Monoclinic Ba4P2FBr from first principles

This crystal was built from Sr4P2ClBr (P2/m; itself a constructed crystal) by replacing Sr by Ba, then replacing Cl by F.

How was it computed?
Our DFT code relaxed the cell in r2SCAN, with our DFT code's soft PAW datasets, plane waves to 500 eV, Gaussian smearing of 0.02 eV. That geometry also served for the hybrid HSE06 (our DFT code). A copy was also relaxed with PBEsol (our DFT code).

Computing times, on virtual CPUs of a shared AMD EPYC server
Method | k-points | One run
r2SCAN (our DFT code) | 3×5×3 | 32 s on 1 CPU
PBEsol (our DFT code) | 3×5×3 | 20 s on 1 CPU
r2SCAN+D4 (our DFT code) | 3×5×3 | 14 s on 1 CPU
mTASK (VASP) | 3×5×3 | not given
DD-r2SCANH (VASP) | 2×3×2 | not given
HSE06 (our DFT code) | 2×3×2 | 42 s on 1 CPU
One run is the wall time to compute the 8-atom cell from scratch, at fixed geometry with those k-points, plus any analysis of its bands, orbitals and charges, which differs between methods. One run of DD-r2SCANH (VASP) leaves out the run for its permittivity.

A machine-learned potential finds that this structure, once disturbed, distorts and gains at least 25 meV per atom. The formation energy's elemental references include the Br2 molecule and orthorhombic P.

Where are the atoms?
data_Ba4P2FBr
_symmetry_space_group_name_H-M 'P2/m'
_symmetry_Int_Tables_number 10
_cell_length_a 7.787
_cell_length_b 4.648
_cell_length_c 8.04
_cell_angle_alpha 90
_cell_angle_beta 109.69
_cell_angle_gamma 90
loop_
_atom_site_label
_atom_site_fract_x
_atom_site_fract_y
_atom_site_fract_z
P1 0 0 0
P2 0 0.5 0.5
F1 0.5 0 0.5
Br1 0.5 0.5 0
Ba1 0.231 0 0.731
Ba2 0.2326 0.5 0.2508

What does the calculation predict?
Property | r2SCAN | HSE06 | PBEsol
Band gap (eV) | 1.25 | 1.67 | 0.86
Formation energy (eV/atom) | −2.021 | n/a | −1.789
Volume per atom (Å³) | 34.25 | n/a | 32.72
Bulk modulus (GPa) | n/a | n/a | 29

In r2SCAN the gap is nearly direct; the valence edge is mainly P p; the conduction edge is mainly Ba d. mTASK in the program VASP disagrees on the band gap, giving 2.53 eV. The hybrid DD-r2SCANH in the program VASP disagrees on the band gap, giving 2.21 eV.

What is known of its stability?
At 0 K, r2SCAN finds it unstable, with imaginary vibration at the zone centre (down to 85i cm⁻¹).